Relaxed structures: Fm-3m Al(100) on Pnma YScO3(001)

12 cells of Al(100) on 2 of YScO3(001), with [010] along [010]; the film is strained by −0.8% and −4.2% in the plane and +3.0% along its normal. The learned potential PET-MAD placed the film on the substrate, for up to three pairs of terminations. DFT then relaxed up to 6 Å on each side of the interface, with the rest of the substrate held and the rest of the film rigid, and the same atoms of each slab alone.

The interface (Al72O84Sc28Y28), relaxed in r2SCAN+rVV10:
212
Lattice="0 7.8883 0 -11.4296 0 0 0 0 44.8" pbc="T T F"
O -9.337 0.181 7.27
O -3.622 0.181 7.27
O -9.34 3.762 7.266
O -3.625 3.762 7.266
O -11.103 5.915 7.535
O -5.389 5.915 7.535
Y -8.353 1.974 8.007
Y -2.638 1.974 8.007
Y -8.82 5.918 8.038
Y -3.105 5.918 8.038
Sc -11.206 3.983 8.051
Sc -5.491 3.983 8.051
Sc -11.205 7.848 8.056
Sc -5.49 7.848 8.056
O -6.083 1.972 8.302
O -0.369 1.972 8.302
O -7.368 4.486 9.123
O -1.653 4.486 9.123
O -7.363 7.343 9.125
O -1.648 7.343 9.125
O -10.348 4.363 9.813
O -4.633 4.363 9.813
O -10.343 7.458 9.813
O -4.629 7.458 9.813
O -8.898 1.971 10.081
O -3.183 1.971 10.081
Y -6.072 5.912 10.592
Y -0.357 5.912 10.592
Sc -8.53 3.961 10.758
Sc -2.815 3.961 10.758
Sc -8.528 7.87 10.759
Sc -2.813 7.87 10.759
Y -11.048 1.973 10.868
Y -5.333 1.973 10.868
O -8.233 5.916 11.459
O -2.518 5.916 11.459
O -6.818 0.572 11.798
O -1.103 0.572 11.798
O -6.818 3.376 11.797
O -1.103 3.376 11.797
O -9.674 0.532 12.43
O -3.959 0.532 12.43
O -9.674 3.413 12.43
O -3.959 3.413 12.43
O -11.104 5.916 12.754
O -5.389 5.916 12.754
Y -8.208 1.972 13.353
Y -2.494 1.972 13.353
Sc -5.715 0 13.456
Sc 0 0 13.456
Sc -5.715 3.944 13.456
Sc 0 3.944 13.456
Y -8.936 5.916 13.558
Y -3.221 5.916 13.558
O -6.041 1.972 14.158
O -0.326 1.972 14.158
O -7.471 4.476 14.481
O -1.756 4.476 14.481
O -7.471 7.357 14.481
O -1.756 7.357 14.481
O -10.328 4.476 15.139
O -4.613 4.476 15.139
O -10.328 7.357 15.139
O -4.613 7.357 15.139
O -8.898 1.972 15.462
O -3.183 1.972 15.462
Y -6.079 5.916 16.062
Y -0.364 5.916 16.062
Sc -8.572 0 16.164
Sc -2.857 0 16.164
Sc -8.572 3.944 16.164
Sc -2.857 3.944 16.164
Y -11.066 1.972 16.267
Y -5.351 1.972 16.267
O -8.246 5.916 16.866
O -2.531 5.916 16.866
O -6.816 0.532 17.189
O -1.102 0.532 17.189
O -6.816 3.413 17.189
O -1.102 3.413 17.189
O -9.674 0.532 17.847
O -3.959 0.532 17.847
O -9.674 3.413 17.847
O -3.959 3.413 17.847
O -11.104 5.916 18.171
O -5.389 5.916 18.171
Y -8.208 1.972 18.77
Y -2.494 1.972 18.77
Sc -5.715 0 18.873
Sc 0 0 18.873
Sc -5.715 3.944 18.873
Sc 0 3.944 18.873
Y -8.936 5.916 18.975
Y -3.221 5.916 18.975
O -6.041 1.972 19.575
O -0.326 1.972 19.575
O -7.471 4.476 19.898
O -1.756 4.476 19.898
O -7.471 7.357 19.898
O -1.756 7.357 19.898
O -10.312 4.479 20.536
O -4.614 4.479 20.548
O -10.328 7.354 20.548
O -4.598 7.354 20.536
O -8.896 1.976 20.885
O -3.181 1.968 20.885
Y -6.085 5.943 21.45
Y -0.37 5.89 21.45
Sc -8.578 0.009 21.576
Sc -2.863 0.003 21.581
Sc -8.578 3.942 21.581
Sc -2.863 3.935 21.576
Y -11.068 1.956 21.689
Y -5.354 1.988 21.689
O -8.246 5.92 22.253
O -2.531 5.913 22.253
O -6.76 0.472 22.527
O -1.045 3.473 22.527
O -1.128 0.534 22.624
O -6.843 3.411 22.624
O -9.736 0.552 23.228
O -4.022 3.392 23.228
O -3.975 0.505 23.288
O -9.69 3.44 23.288
O -11.085 5.916 23.594
O -5.369 5.918 23.594
Y -8.275 1.963 24.242
Y -2.561 1.982 24.243
Sc -0.04 3.974 24.242
Sc -5.755 7.86 24.242
Sc -5.769 3.985 24.264
Sc -0.055 7.849 24.264
Y -8.901 5.93 24.359
Y -3.186 5.904 24.359
O -6.057 1.98 24.9
O -0.343 1.966 24.9
O -1.94 4.2 24.998
O -7.655 7.635 24.999
O -7.531 4.461 25.244
O -1.817 7.375 25.245
Al -5.897 1.963 26.732
Al -0.181 1.984 26.732
Al -1.904 4.095 26.819
Al -7.619 7.739 26.819
Al -4.495 4.255 27.039
Al -7.158 4.756 27.015
Al -1.443 7.083 27.016
Al -10.209 7.581 27.039
Al -10.703 4.799 27.195
Al -4.989 7.037 27.197
Al -3.182 1.498 27.287
Al -8.896 2.451 27.285
Al -1.243 1.032 29.196
Al -6.959 2.923 29.195
Al -8.851 4.878 29.203
Al -3.136 6.966 29.204
Al -8.867 0.823 29.302
Al -5.071 1.028 29.272
Al -10.784 2.926 29.271
Al -3.152 3.13 29.302
Al -1.257 4.993 29.292
Al -6.971 6.85 29.295
Al -5.097 5.003 29.419
Al -10.813 6.84 29.421
Al -3.144 1.003 31.33
Al -8.859 2.953 31.329
Al -10.772 0.997 31.376
Al -6.961 0.984 31.386
Al -5.058 2.958 31.375
Al -1.245 2.971 31.385
Al -10.776 4.911 31.404
Al -6.976 4.909 31.42
Al -3.156 4.982 31.406
Al -8.871 6.861 31.407
Al -5.061 6.933 31.404
Al -1.262 6.934 31.421
Al -8.871 0.992 33.514
Al -5.061 0.992 33.514
Al -1.251 0.992 33.514
Al -10.776 2.964 33.514
Al -6.966 2.964 33.514
Al -3.156 2.964 33.514
Al -8.871 4.936 33.514
Al -5.061 4.936 33.514
Al -1.251 4.936 33.514
Al -10.776 6.908 33.514
Al -6.966 6.908 33.514
Al -3.156 6.908 33.514
Al -10.775 0.991 35.573
Al -6.965 0.991 35.573
Al -3.155 0.991 35.573
Al -8.87 2.963 35.573
Al -5.06 2.963 35.573
Al -1.25 2.963 35.573
Al -10.775 4.935 35.573
Al -6.965 4.935 35.573
Al -3.155 4.935 35.573
Al -8.87 6.907 35.573
Al -5.06 6.907 35.573
Al -1.25 6.907 35.573
Al -8.869 0.99 37.643
Al -5.059 0.99 37.643
Al -1.249 0.99 37.643
Al -10.774 2.962 37.643
Al -6.964 2.962 37.643
Al -3.154 2.962 37.643
Al -8.869 4.934 37.643
Al -5.059 4.934 37.643
Al -1.249 4.934 37.643
Al -10.774 6.906 37.643
Al -6.964 6.906 37.643
Al -3.154 6.906 37.643

The strained slab of Fm-3m Al(100) alone (Al72), relaxed in r2SCAN+rVV10:
72
Lattice="0 7.8883 0 -11.4296 0 0 0 0 24" pbc="T T F"
Al -10.764 0.996 6.691
Al -6.954 0.996 6.691
Al -3.144 0.996 6.691
Al -8.859 2.968 6.691
Al -5.049 2.968 6.691
Al -1.239 2.968 6.691
Al -10.764 4.94 6.691
Al -6.954 4.94 6.691
Al -3.144 4.94 6.691
Al -8.859 6.912 6.691
Al -5.049 6.912 6.691
Al -1.239 6.912 6.691
Al -8.859 0.996 8.766
Al -5.049 0.996 8.766
Al -1.239 0.996 8.766
Al -10.764 2.968 8.766
Al -6.954 2.968 8.766
Al -3.144 2.968 8.766
Al -8.859 4.94 8.766
Al -5.049 4.94 8.766
Al -1.239 4.94 8.766
Al -10.764 6.912 8.766
Al -6.954 6.912 8.766
Al -3.144 6.912 8.766
Al -10.764 0.996 10.897
Al -6.954 0.996 10.897
Al -3.144 0.996 10.897
Al -8.858 2.968 10.897
Al -5.049 2.968 10.897
Al -1.239 2.968 10.897
Al -10.764 4.94 10.897
Al -6.954 4.94 10.897
Al -3.144 4.94 10.897
Al -8.858 6.912 10.897
Al -5.049 6.912 10.897
Al -1.239 6.912 10.897
Al -8.859 0.996 13.025
Al -5.049 0.996 13.025
Al -1.239 0.996 13.025
Al -10.764 2.968 13.025
Al -6.954 2.968 13.025
Al -3.144 2.968 13.025
Al -8.859 4.94 13.025
Al -5.049 4.94 13.025
Al -1.239 4.94 13.025
Al -10.764 6.912 13.025
Al -6.954 6.912 13.025
Al -3.144 6.912 13.025
Al -10.763 0.995 15.084
Al -6.953 0.995 15.084
Al -3.143 0.995 15.084
Al -8.858 2.967 15.084
Al -5.048 2.967 15.084
Al -1.238 2.967 15.084
Al -10.763 4.939 15.084
Al -6.953 4.939 15.084
Al -3.143 4.939 15.084
Al -8.858 6.911 15.084
Al -5.048 6.911 15.084
Al -1.238 6.911 15.084
Al -8.857 0.994 17.154
Al -5.047 0.994 17.154
Al -1.238 0.994 17.154
Al -10.762 2.966 17.154
Al -6.952 2.966 17.154
Al -3.142 2.966 17.154
Al -8.857 4.938 17.154
Al -5.047 4.938 17.154
Al -1.238 4.938 17.154
Al -10.762 6.91 17.154
Al -6.952 6.91 17.154
Al -3.142 6.91 17.154
